Relaxed structures from a DFT study of these cases:
- tricarbonyl(trimethylenemethane)ruthenium adsorbed on a full inhibitor layer of butyltrihydroxysilane (bound by Si(nBu)(OH)3 → SiC4H11O3* + H*; 2.8 per nm²) on methylated amorphous SiO2 (a model of SiOCH), with 2.8 Si-CH3 and 1.4 OH per nm²
- the reaction [C4H11O3Si]* + Ru(tmm)(CO)3 → [C4H11O3Si]Ru(tmm)(CO)2* + CO (Ru(tmm)(CO)3 = tricarbonyl(trimethylenemethane)ruthenium) at a full inhibitor layer of butyltrihydroxysilane (bound by Si(nBu)(OH)3 → SiC4H11O3* + H*; 2.8 per nm²) on methylated amorphous SiO2 (a model of SiOCH), with 2.8 Si-CH3 and 1.4 OH per nm²
- the reaction O-H* + Ru(tmm)(CO)3 → O-Ru(CO)3(tmm·H)* (Ru(tmm)(CO)3 = tricarbonyl(trimethylenemethane)ruthenium) at a full inhibitor layer of butyltrihydroxysilane (bound by Si(nBu)(OH)3 → SiC4H11O3* + H*; 2.8 per nm²) on methylated amorphous SiO2 (a model of SiOCH), with 2.8 Si-CH3 and 1.4 OH per nm²
- the reaction Ru(tmm)(CO)3 → Ru(tmm)(CO)2* + CO (Ru(tmm)(CO)3 = tricarbonyl(trimethylenemethane)ruthenium) at a full inhibitor layer of butyltrihydroxysilane (bound by Si(nBu)(OH)3 → SiC4H11O3* + H*; 2.8 per nm²) on methylated amorphous SiO2 (a model of SiOCH), with 2.8 Si-CH3 and 1.4 OH per nm²
- tricarbonyl(trimethylenemethane)ruthenium adsorbed on a full inhibitor layer of butyltrihydroxysilane (bound by Si(nBu)(OH)3 → SiC4H11O3* + H*; 2.8 per nm²), less one molecule per cell, on methylated amorphous SiO2 (a model of SiOCH), with 2.8 Si-CH3 and 1.4 OH per nm²
- the reaction O-H* + Ru(tmm)(CO)3 → O-Ru(CO)3(tmm·H)* (Ru(tmm)(CO)3 = tricarbonyl(trimethylenemethane)ruthenium) at a full inhibitor layer of butyltrihydroxysilane (bound by Si(nBu)(OH)3 → SiC4H11O3* + H*; 2.8 per nm²), less one molecule per cell, on methylated amorphous SiO2 (a model of SiOCH), with 2.8 Si-CH3 and 1.4 OH per nm²
- the reaction [C4H11O3Si]* + Ru(tmm)(CO)3 → [C4H11O3Si]Ru(tmm)(CO)2* + CO (Ru(tmm)(CO)3 = tricarbonyl(trimethylenemethane)ruthenium) at a full inhibitor layer of butyltrihydroxysilane (bound by Si(nBu)(OH)3 → SiC4H11O3* + H*; 2.8 per nm²), less one molecule per cell, on methylated amorphous SiO2 (a model of SiOCH), with 2.8 Si-CH3 and 1.4 OH per nm²
- the reaction Ru(tmm)(CO)3 → Ru(tmm)(CO)2* + CO (Ru(tmm)(CO)3 = tricarbonyl(trimethylenemethane)ruthenium) at a full inhibitor layer of butyltrihydroxysilane (bound by Si(nBu)(OH)3 → SiC4H11O3* + H*; 2.8 per nm²), less one molecule per cell, on methylated amorphous SiO2 (a model of SiOCH), with 2.8 Si-CH3 and 1.4 OH per nm²

They can include metastable forms and reference structures, such as a clean host or a free molecule. Learned potentials proposed many of the starting structures, and made any amorphous part.

A slab (C27H74O71RuSi33), relaxed in r2SCAN+rVV10 with the first 34 atoms held:
206
Lattice="12.0481 0 0 -0.1842 12.0409 0 0 0 35" pbc="T T F"
H 6.495 8.504 6
H 1.397 2.37 6.221
H 5.891 4.253 6.189
H 11.44 11.547 6.236
O 0.269 11.591 6.618
O 0.771 2.226 6.933
O 8.161 3.645 7.092
H 10.633 4.226 7.212
Si 6.606 3.958 7.436
Si 6.571 8.685 7.449
Si 0.771 0.764 7.654
O 7.192 10.182 7.743
H 2.94 4.14 7.884
Si 9.444 3.98 8.027
O 5.941 2.668 8.147
O 7.549 7.546 8.092
O 5.076 8.57 8.086
O 2.237 0.405 8.21
O 6.488 5.182 8.481
O 9.145 0.083 8.704
O 11.695 0.874 8.784
O 9.067 5.368 8.81
O 3.884 10.753 8.875
O 9.703 2.679 8.951
Si 7.654 6.183 8.968
Si 7.948 10.878 9.001
Si 3.326 0.06 9.346
Si 10.2 1.178 9.301
Si 4.285 9.267 9.312
O 8.806 9.659 9.647
O 2.968 8.441 9.835
O 6.863 11.426 10.101
O 5.329 9.28 10.562
O 2.308 11.819 10.685
Si 2.958 4.274 9.353
O 4.46 1.164 9.647
Si 5.33 2.517 9.632
O 2.908 5.861 9.56
O 4.348 3.739 9.993
O 1.765 3.516 10.159
O 7.333 6.47 10.521
Si 2.888 7.044 10.632
O 6.566 2.605 10.66
O 10.242 1.028 10.911
Si 9.217 9.506 11.221
O 10.749 9.903 11.445
O 1.517 6.952 11.46
O 11.684 3.104 11.581
O 4.224 7.028 11.563
O 9.024 3.196 11.719
Si 1.238 3.25 11.68
Si 7.109 11.555 11.71
O 9.029 7.99 11.783
Si 10.359 2.278 11.944
Si 7.555 2.536 11.925
Si 5.04 8.401 11.921
Si 7.706 7.067 11.97
Si 1.958 0.238 12.139
O 8.245 10.473 12.085
O 7.818 0.97 12.193
O 1.918 1.876 12.259
H 10.877 6.747 12.394
O 0.278 11.731 12.358
O 6.471 7.963 12.532
O 1.552 4.564 12.603
O 5.814 11.343 12.641
O 11.395 5.99 12.692
Si 0.964 6.089 12.719
Si 11.51 10.408 12.79
H 4.079 4.122 12.929
O 4.096 9.234 12.903
H 7.605 5.066 13.041
O 8.083 5.915 13.044
O 6.93 3.314 13.194
O 2.686 11.523 13.231
O 0.369 9.159 13.267
O 10.414 1.74 13.47
Si 3.415 10.262 13.949
O 5.28 1.421 14.036
C 4.402 4.179 13.97
O 1.466 6.894 14.049
O 10.499 10.741 14.008
H 10.124 11.629 13.995
H 4.79 5.19 14.132
Si 5.663 11.94 14.183
Si 5.728 2.969 14.289
H 9.035 5.626 14.538
Si 1.125 8.427 14.503
H 3.535 4.052 14.618
O 11.678 3.707 14.776
O 2.435 9.325 14.822
H 8.096 0.594 14.915
Si 10.809 2.333 14.943
H 11.17 4.528 14.892
O 4.552 10.96 14.86
H 7.691 10.879 15.062
C 7.202 11.849 15.18
H 7.567 7.916 15.297
O 9.376 5.356 15.415
H 1.253 3.935 15.542
O 11.678 1.193 15.641
O 6.401 3.107 15.743
H 9.185 3.59 15.722
O 9.455 2.649 15.789
O 0.205 8.445 15.823
H 6.591 6.59 15.946
O 1.96 4.053 16.206
C 7.404 7.285 16.174
H 6.952 11.973 16.237
H 0.455 10.441 16.367
H 4.036 6.692 16.617
H 5.121 9.105 16.621
O 0.935 11.252 16.573
Si 8.927 6.375 16.654
H 1.867 2.235 16.894
O 0.366 6.061 16.917
Si 0.33 0.567 16.991
H 4.532 1.107 16.965
O 10.139 7.406 16.964
H 2.618 7.628 17.01
H 7.072 7.93 16.99
H 8.376 2.172 17.142
Si 11.753 7.531 17.103
H 3.627 9.798 17.227
H 9.209 11.821 17.159
Si 6.249 2.837 17.357
O 1.45 1.63 17.531
Si 1.479 4.999 17.465
C 3.438 7.057 17.461
C 4.555 9.309 17.532
H 10.225 10.461 17.556
C 4.832 1.743 17.808
O 7.679 2.161 17.825
O 8.644 5.424 17.942
H 7.328 10.234 17.945
H 3.976 2.396 18.011
C 9.818 11.396 17.964
O 6.032 4.276 18.086
H 6.815 4.848 18.062
H 5.126 10.02 18.129
C 11.132 0.322 18.326
C 2.888 5.874 18.261
C 4.261 8.031 18.297
H 0.861 3.095 18.469
H 3.691 5.174 18.513
H 10.713 1.29 18.628
O 0.694 4.051 18.553
H 5.187 7.544 18.627
H 8.451 9.038 18.586
C 0.177 8.386 18.658
H 1.238 8.649 18.665
H 3.216 11.631 18.72
H 5.872 0.125 18.796
H 11.658 9.311 18.779
C 7.925 9.968 18.82
C 5.101 0.865 19.04
H 8.481 3.037 19.189
H 2.493 6.234 19.222
H 3.705 8.269 19.213
C 8.921 11.067 19.152
H 11.483 11.988 19.208
H 11.433 4.887 19.294
C 3.85 0.154 19.543
Si 9.206 5.166 19.5
H -0.036 7.745 19.514
H 8.399 11.978 19.465
O 10.778 5.548 19.594
H 7.239 9.77 19.646
H 3.107 0.909 19.825
O 8.986 3.588 19.815
H 5.519 1.472 19.851
H 6.288 5.958 19.913
H 9.545 10.759 19.998
H 8.449 7.325 20.283
H 0.771 1.767 20.456
H 4.681 10.506 20.453
O 4.059 3.488 20.586
C 8.307 6.3 20.652
C 3.95 11.274 20.722
H 11.433 2.923 20.834
C 6.817 6.021 20.87
H 4.117 6.573 21.093
H 3.048 10.762 21.063
C 0.252 2.377 21.187
H 6.184 8.044 21.216
C 3.162 3.526 21.299
H 6.695 5.035 21.33
H 8.833 6.269 21.615
H 4.36 11.832 21.568
O 0.867 6.43 21.683
C 6.128 7.076 21.729
C 1.136 5.354 21.966
C 4.674 6.73 22.021
H 2.082 0.763 22.26
Ru 1.655 3.58 22.466
C 0.315 1.986 22.559
H 4.606 5.809 22.604
H 4.172 7.519 22.584
H 6.678 7.198 22.668
C 1.553 1.395 22.963
H 10.937 3.496 23.174
C 11.808 2.929 23.479
H 1.712 1.179 24.012
C 2.603 4.114 24.036
H 11.918 2.75 24.541
O 3.16 4.403 24.993

A slab (C27H74O71RuSi33), relaxed in r2SCAN+rVV10 with the first 34 atoms held:
206
Lattice="12.0481 0 0 -0.1842 12.0409 0 0 0 35" pbc="T T F"
H 6.495 8.504 6
H 1.397 2.37 6.221
H 5.891 4.253 6.189
H 11.44 11.547 6.236
O 0.269 11.591 6.618
O 0.771 2.226 6.933
O 8.161 3.645 7.092
H 10.633 4.226 7.212
Si 6.606 3.958 7.436
Si 6.571 8.685 7.449
Si 0.771 0.764 7.654
O 7.192 10.182 7.743
H 2.94 4.14 7.884
Si 9.444 3.98 8.027
O 5.941 2.668 8.147
O 7.549 7.546 8.092
O 5.076 8.57 8.086
O 2.237 0.405 8.21
O 6.488 5.182 8.481
O 9.145 0.083 8.704
O 11.695 0.874 8.784
O 9.067 5.368 8.81
O 3.884 10.753 8.875
O 9.703 2.679 8.951
Si 7.654 6.183 8.968
Si 7.948 10.878 9.001
Si 3.326 0.06 9.346
Si 10.2 1.178 9.301
Si 4.285 9.267 9.312
O 8.806 9.659 9.647
O 2.968 8.441 9.835
O 6.863 11.426 10.101
O 5.329 9.28 10.562
O 2.308 11.819 10.685
Si 2.958 4.274 9.351
O 4.458 1.165 9.647
Si 5.329 2.518 9.632
O 2.9 5.86 9.561
O 4.35 3.743 9.991
O 1.768 3.508 10.154
O 7.332 6.468 10.522
Si 2.886 7.045 10.632
O 6.56 2.604 10.667
O 10.239 1.03 10.91
Si 9.215 9.504 11.221
O 10.747 9.899 11.449
O 1.519 6.959 11.465
O 11.679 3.112 11.562
O 4.227 7.024 11.559
Si 1.234 3.249 11.672
O 9.017 3.198 11.72
Si 7.108 11.553 11.71
O 9.026 7.988 11.783
Si 10.357 2.285 11.936
Si 7.55 2.533 11.931
Si 5.038 8.4 11.919
Si 7.703 7.066 11.971
Si 1.956 0.236 12.138
O 8.245 10.471 12.085
O 7.816 0.968 12.197
O 1.907 1.874 12.257
H 10.872 6.746 12.389
O 0.278 11.723 12.356
O 6.469 7.964 12.533
O 1.548 4.564 12.592
O 5.813 11.336 12.64
O 11.391 5.989 12.684
Si 0.96 6.088 12.716
Si 11.506 10.405 12.795
H 4.073 4.084 12.904
O 4.086 9.229 12.898
H 7.602 5.066 13.045
O 8.078 5.916 13.049
O 6.926 3.307 13.206
O 2.685 11.522 13.232
O 0.356 9.152 13.278
O 10.426 1.752 13.461
Si 3.41 10.257 13.947
O 5.285 1.406 14.049
C 4.377 4.148 13.95
O 10.497 10.751 14.011
H 10.134 11.644 13.996
H 4.74 5.166 14.12
O 1.458 6.887 14.053
Si 5.666 11.924 14.186
Si 5.716 2.96 14.292
Si 1.12 8.42 14.51
H 3.503 4.003 14.584
H 9 5.633 14.566
O 11.68 3.738 14.766
O 2.428 9.322 14.822
H 8.092 0.583 14.936
Si 10.824 2.353 14.93
H 11.158 4.551 14.874
O 4.551 10.946 14.858
H 7.706 10.863 15.041
C 7.206 11.825 15.181
O 9.343 5.354 15.439
H 7.493 7.872 15.37
O 11.71 1.222 15.617
H 1.251 3.991 15.581
H 9.201 3.608 15.716
O 9.467 2.663 15.772
O 6.365 3.121 15.755
O 0.206 8.429 15.834
H 6.554 6.552 16.081
O 1.957 4.089 16.249
H 6.953 11.92 16.241
C 7.37 7.256 16.264
H 0.414 10.47 16.376
O 0.907 11.265 16.607
Si 8.917 6.362 16.694
H 4.025 6.776 16.655
H 5.133 9.145 16.663
H 1.863 2.26 16.894
Si 0.32 0.602 16.994
O 0.355 6.066 16.994
O 10.126 7.407 16.963
H 4.596 1.001 17.06
H 8.393 2.166 17.085
Si 11.738 7.54 17.122
H 2.593 7.685 17.057
H 7.07 7.912 17.083
H 3.644 9.875 17.243
H 9.145 11.826 17.215
Si 6.263 2.81 17.364
O 1.458 1.648 17.532
Si 1.494 5.022 17.525
C 3.423 7.125 17.503
C 4.559 9.372 17.564
H 10.237 10.514 17.566
O 7.707 2.134 17.779
C 4.88 1.694 17.862
H 3.996 2.316 18.046
O 8.687 5.405 17.986
C 9.809 11.431 17.991
O 6.05 4.225 18.143
H 6.824 4.807 18.138
H 7.375 10.135 18.108
H 5.137 10.079 18.16
C 11.093 0.41 18.305
C 2.898 5.928 18.298
C 4.235 8.108 18.341
H 10.648 1.385 18.541
H 0.902 3.098 18.51
H 3.715 5.239 18.542
O 0.775 4.056 18.642
H 5.15 7.62 18.699
C 0.116 8.435 18.666
H 8.593 9.003 18.695
H 11.712 9.428 18.683
H 1.195 8.571 18.772
H 6.027 0.191 18.906
H 3.362 11.602 18.937
C 8.033 9.907 18.951
C 5.222 0.9 19.133
H 8.567 2.96 19.121
H 11.627 0.107 19.213
H 3.662 8.366 19.241
C 8.986 11.061 19.22
H 2.507 6.272 19.266
H 11.495 4.873 19.379
Si 9.264 5.08 19.523
H 11.792 7.876 19.525
H 8.436 11.946 19.56
C 4.034 0.147 19.723
O 9.107 3.481 19.744
O 10.819 5.524 19.658
H 7.406 9.683 19.817
H 5.632 1.571 19.898
H 6.338 6.12 19.893
H 9.668 10.791 20.034
H 3.283 0.868 20.064
H 8.527 7.161 20.528
H 4.989 10.53 20.535
C 8.33 6.104 20.744
C 6.823 5.863 20.841
O 0.825 11.209 20.934
C 4.27 11.282 20.873
H 6.624 4.796 20.99
H 4.15 6.679 21.136
H 1.52 7.626 21.314
H 3.416 10.757 21.304
H 8.794 5.918 21.722
H -0.002 6.677 21.716
C 0.466 10.477 21.739
H 4.748 11.855 21.672
H 6.33 7.727 21.793
C 6.156 6.658 21.958
C 0.748 7.39 22.036
C 4.663 6.379 22.054
H 4.471 5.312 22.199
O 9.025 9.062 22.232
C 10.133 9.112 22.515
H 6.643 6.415 22.908
H 4.202 6.913 22.886
H 2.742 8.84 23.047
Ru -0.084 9.216 23.06
C 1.064 7.516 23.423
C 1.953 8.59 23.745
H 11.235 6.644 24.065
C -0.04 7.358 24.318
C 11.657 10.466 24.475
H 2.15 8.812 24.786
O 11.503 11.197 25.34
H 0.111 7.547 25.373

A slab (C27H74O71RuSi33), relaxed in r2SCAN+rVV10 with the first 34 atoms held:
206
Lattice="12.0481 0 0 -0.1842 12.0409 0 0 0 35" pbc="T T F"
H 6.495 8.504 6
H 1.397 2.37 6.221
H 5.891 4.253 6.189
H 11.44 11.547 6.236
O 0.269 11.591 6.618
O 0.771 2.226 6.933
O 8.161 3.645 7.092
H 10.633 4.226 7.212
Si 6.606 3.958 7.436
Si 6.571 8.685 7.449
Si 0.771 0.764 7.654
O 7.192 10.182 7.743
H 2.94 4.14 7.884
Si 9.444 3.98 8.027
O 5.941 2.668 8.147
O 7.549 7.546 8.092
O 5.076 8.57 8.086
O 2.237 0.405 8.21
O 6.488 5.182 8.481
O 9.145 0.083 8.704
O 11.695 0.874 8.784
O 9.067 5.368 8.81
O 3.884 10.753 8.875
O 9.703 2.679 8.951
Si 7.654 6.183 8.968
Si 7.948 10.878 9.001
Si 3.326 0.06 9.346
Si 10.2 1.178 9.301
Si 4.285 9.267 9.312
O 8.806 9.659 9.647
O 2.968 8.441 9.835
O 6.863 11.426 10.101
O 5.329 9.28 10.562
O 2.308 11.819 10.685
Si 2.963 4.28 9.349
O 2.922 5.868 9.546
O 4.457 1.166 9.647
Si 5.329 2.517 9.632
O 4.35 3.743 9.989
O 1.771 3.529 10.161
O 7.328 6.464 10.521
Si 2.887 7.042 10.627
O 6.552 2.607 10.673
O 10.241 1.031 10.908
Si 9.202 9.507 11.229
O 1.511 6.93 11.444
O 11.674 3.119 11.54
O 10.727 9.903 11.497
O 4.217 7.028 11.566
O 9.013 3.206 11.704
Si 1.226 3.252 11.671
Si 7.102 11.56 11.71
O 9.025 7.985 11.777
Si 10.353 2.293 11.924
Si 7.551 2.538 11.93
Si 5.041 8.398 11.919
Si 7.706 7.059 11.969
Si 1.96 0.236 12.14
O 8.213 10.455 12.089
O 7.821 0.973 12.19
O 1.901 1.875 12.251
H 10.877 6.756 12.395
O 0.288 11.722 12.392
O 6.468 7.949 12.533
O 1.521 4.552 12.617
O 5.796 11.37 12.632
H 4.065 3.956 12.746
O 11.393 6.009 12.719
Si 0.964 6.087 12.719
Si 11.516 10.4 12.825
O 4.105 9.239 12.901
O 8.101 5.914 13.043
H 7.623 5.065 13.06
O 6.937 3.315 13.209
O 2.707 11.537 13.231
O 0.408 9.146 13.253
O 10.428 1.78 13.445
C 4.318 4.094 13.798
H 4.614 5.14 13.925
Si 3.433 10.272 13.946
O 1.507 6.89 14.036
O 10.506 10.721 14.041
O 5.328 1.418 14.111
Si 5.687 11.927 14.193
Si 5.695 2.996 14.266
H 3.43 3.929 14.406
H 9.16 5.638 14.495
Si 1.164 8.421 14.492
H 10.645 11.547 14.525
H 8.173 0.452 14.848
O 2.458 9.336 14.827
O 4.565 10.959 14.869
Si 10.708 2.267 14.964
O 11.703 3.565 14.975
H 7.668 10.764 15.019
H 11.239 4.413 15.095
C 7.239 11.761 15.149
H 7.782 7.991 15.228
O 9.464 5.362 15.383
O 11.38 0.987 15.67
O 9.31 2.654 15.699
O 6.257 3.302 15.744
H 9.113 3.614 15.657
H 1.313 3.814 15.676
O 0.273 8.422 15.835
H 6.687 6.785 15.92
C 7.569 7.399 16.122
H 7.022 11.905 16.211
O 2.029 3.942 16.328
H 0.543 10.366 16.41
H 5.272 9.018 16.532
Si 9.013 6.381 16.618
H 4.11 6.632 16.567
O 0.881 11.259 16.555
H 9.189 11.545 16.836
H 4.35 1.262 16.856
O 0.492 6.02 16.915
H 7.319 8.094 16.926
Si 0.097 0.43 17.035
H 1.655 2.103 17.044
H 8.198 2.099 16.952
O 10.252 7.351 16.995
H 2.775 7.646 17.049
Si 11.863 7.483 17.112
Si 6.142 2.876 17.329
H 3.92 9.792 17.334
H 10.099 10.142 17.334
C 3.584 7.022 17.447
Si 1.592 4.975 17.533
C 4.83 9.215 17.511
O 1.038 1.628 17.624
C 4.67 1.837 17.735
O 7.529 2.049 17.663
C 9.636 11.065 17.71
O 8.643 5.419 17.873
H 3.845 2.518 17.973
H 6.806 4.849 18.091
H 5.522 9.849 18.069
H 7.73 10.186 18.124
O 6.057 4.245 18.207
C 4.516 7.925 18.25
C 3.016 5.867 18.273
C 10.699 12.008 18.292
H 3.81 5.16 18.532
H 5.432 7.375 18.498
H 3.041 11.653 18.488
H 5.676 0.15 18.638
H 0.728 3.168 18.557
H 10.405 0.883 18.664
O 0.84 4.122 18.72
C 0.307 8.33 18.666
H 1.381 8.524 18.695
C 8.521 10.696 18.685
H 11.843 9.291 18.759
C 4.907 0.881 18.914
H 8.647 2.788 18.856
H 8.075 11.617 19.076
H 2.645 6.253 19.234
H 4.038 8.159 19.209
H 11.202 11.561 19.157
C 3.644 0.148 19.347
O 9.371 3.282 19.287
Si 9.26 4.906 19.337
H 11.507 4.932 19.324
H 0.031 7.721 19.529
H 9.385 8.859 19.454
H 2.886 0.886 19.635
O 10.746 5.503 19.563
H 5.312 1.435 19.769
C 8.974 9.8 19.831
H 4.474 10.486 20.23
H 0.581 1.598 20.386
H 9.745 10.279 20.44
H 7.115 5.219 20.464
H 8.142 9.559 20.495
C 3.713 11.224 20.497
O 3.81 3.412 20.649
H 8.14 6.635 20.634
C 8.144 5.537 20.666
H 11.215 2.696 20.812
H 2.809 10.679 20.777
C 0.04 2.149 21.148
C 2.912 3.369 21.36
H 4.072 11.755 21.384
O 0.525 6.168 21.924
H 1.893 0.511 22.137
H 8.594 3.961 22.073
C 0.831 5.086 22.133
C 8.573 5.058 22.058
H 9.6 5.387 22.257
C 0.095 1.672 22.493
Ru 1.399 3.297 22.521
C 1.342 1.083 22.874
H 6.64 5.216 22.977
H 10.68 3.111 23.198
C 7.664 5.551 23.176
H 7.636 6.646 23.158
C 11.559 2.539 23.469
H 1.493 0.8 23.908
C 2.322 3.742 24.134
H 11.662 2.29 24.518
C 8.111 5.065 24.548
H 8.12 3.973 24.592
H 9.122 5.413 24.775
O 2.863 3.969 25.117
H 7.449 5.423 25.339

A slab (C20H68O68Si33), relaxed in r2SCAN+rVV10 with the first 34 atoms held:
189
Lattice="12.0481 0 0 -0.1842 12.0409 0 0 0 30" pbc="T T F"
H 6.495 8.504 6
H 1.397 2.37 6.221
H 5.891 4.253 6.189
H 11.44 11.547 6.236
O 0.269 11.591 6.618
O 0.771 2.226 6.933
O 8.161 3.645 7.092
H 10.633 4.226 7.212
Si 6.606 3.958 7.436
Si 6.571 8.685 7.449
Si 0.771 0.764 7.654
O 7.192 10.182 7.744
H 2.94 4.14 7.884
Si 9.444 3.98 8.027
O 5.941 2.668 8.148
O 7.549 7.546 8.092
O 5.076 8.57 8.086
O 2.237 0.405 8.21
O 6.488 5.182 8.481
O 9.145 0.083 8.704
O 11.695 0.874 8.784
O 9.067 5.368 8.81
O 3.884 10.753 8.875
O 9.703 2.679 8.951
Si 7.654 6.183 8.968
Si 7.948 10.878 9.001
Si 3.326 0.06 9.346
Si 10.2 1.178 9.301
Si 4.285 9.267 9.312
O 8.806 9.659 9.647
O 2.968 8.441 9.835
O 6.863 11.426 10.101
O 5.329 9.28 10.562
O 2.308 11.819 10.685
Si 2.958 4.274 9.352
O 4.459 1.165 9.647
Si 5.329 2.517 9.632
O 2.906 5.861 9.561
O 4.348 3.74 9.992
O 1.765 3.513 10.158
O 7.333 6.468 10.522
Si 2.887 7.045 10.632
O 6.562 2.606 10.663
O 10.242 1.029 10.91
Si 9.216 9.506 11.221
O 10.749 9.9 11.448
O 1.517 6.953 11.461
O 11.682 3.107 11.575
O 4.224 7.028 11.563
Si 1.236 3.249 11.677
O 9.022 3.2 11.715
Si 7.11 11.557 11.71
O 9.028 7.99 11.783
Si 10.356 2.281 11.94
Si 7.554 2.538 11.926
Si 5.04 8.401 11.92
Si 7.706 7.066 11.97
Si 1.957 0.235 12.139
O 8.246 10.474 12.085
O 7.819 0.972 12.192
O 1.913 1.874 12.258
H 10.877 6.749 12.4
O 0.279 11.724 12.361
O 6.471 7.962 12.532
O 1.55 4.562 12.6
O 5.816 11.347 12.642
O 11.395 5.99 12.693
Si 0.964 6.087 12.718
Si 11.509 10.403 12.795
H 4.084 4.106 12.905
O 4.098 9.236 12.902
H 7.608 5.065 13.043
O 8.084 5.916 13.047
O 6.934 3.315 13.199
O 2.688 11.523 13.231
O 0.363 9.151 13.277
O 10.41 1.745 13.466
C 4.395 4.172 13.949
Si 3.417 10.263 13.948
O 5.29 1.423 14.049
O 1.47 6.888 14.05
O 10.496 10.739 14.011
H 10.128 11.63 14
H 4.772 5.187 14.108
Si 5.667 11.939 14.186
Si 5.726 2.975 14.29
H 9.032 5.636 14.549
Si 1.13 8.421 14.507
H 3.523 4.042 14.589
O 11.676 3.71 14.776
O 2.438 9.322 14.819
H 8.107 0.581 14.904
Si 10.802 2.337 14.939
H 11.167 4.532 14.888
O 4.553 10.96 14.86
H 7.69 10.869 15.07
C 7.209 11.844 15.18
H 7.582 7.929 15.303
O 9.377 5.366 15.424
H 1.257 3.954 15.541
O 11.662 1.191 15.636
O 6.385 3.14 15.748
H 9.184 3.603 15.719
O 9.446 2.659 15.778
O 0.219 8.427 15.835
H 6.598 6.611 15.956
O 1.964 4.054 16.208
C 7.414 7.303 16.183
H 6.964 11.98 16.237
H 0.438 10.431 16.359
O 0.927 11.242 16.544
H 4.049 6.681 16.62
H 5.119 9.101 16.6
Si 8.932 6.384 16.665
H 1.861 2.246 16.838
O 0.368 6.041 16.944
Si 0.34 0.564 16.972
H 4.577 1.069 16.976
O 10.149 7.409 16.977
H 2.624 7.613 16.997
H 7.086 7.953 16.996
H 8.374 2.176 17.122
Si 11.764 7.518 17.116
H 3.626 9.799 17.203
H 9.234 11.827 17.178
Si 6.25 2.843 17.359
O 1.478 1.622 17.479
Si 1.491 4.985 17.484
C 3.446 7.052 17.457
C 4.554 9.312 17.51
H 10.242 10.464 17.584
C 4.836 1.744 17.801
O 7.681 2.162 17.809
H 3.958 2.384 17.946
O 8.645 5.437 17.955
H 7.33 10.295 17.977
C 9.843 11.406 17.985
O 6.031 4.264 18.123
H 6.809 4.842 18.112
H 5.125 10.028 18.101
C 11.165 0.33 18.33
C 2.898 5.874 18.268
C 4.26 8.04 18.286
H 0.898 3.061 18.459
H 3.704 5.178 18.527
H 10.75 1.302 18.628
O 0.743 4.016 18.58
H 5.187 7.561 18.625
H 8.43 9.074 18.61
C 0.195 8.378 18.667
H 1.259 8.627 18.675
H 3.243 11.64 18.705
H 11.687 9.31 18.783
C 7.926 10.015 18.848
H 5.895 0.209 18.893
C 5.08 0.92 19.075
H 8.487 3.049 19.174
H 2.503 6.24 19.226
H 3.701 8.286 19.196
C 8.945 11.093 19.176
H 11.528 12.003 19.207
H 11.453 4.848 19.313
C 3.84 0.167 19.544
Si 9.23 5.166 19.503
H -0.03 7.741 19.524
H 8.442 12.013 19.492
O 10.807 5.534 19.571
H 7.24 9.83 19.678
H 3.068 0.893 19.821
O 8.972 3.597 19.816
H 5.433 1.571 19.884
H 6.351 6.098 19.886
H 9.566 10.773 20.02
H 8.557 7.34 20.328
H 4.686 10.522 20.441
C 8.367 6.313 20.669
C 3.946 11.279 20.715
C 6.865 6.091 20.854
H 3.046 10.756 21.047
H 4.187 6.749 21.07
H 6.693 5.09 21.265
H 6.311 8.119 21.287
H 8.874 6.232 21.638
H 4.344 11.832 21.569
C 6.207 7.132 21.752
C 4.736 6.835 22.01
H 4.617 5.89 22.546
H 4.263 7.619 22.605
H 6.75 7.186 22.702
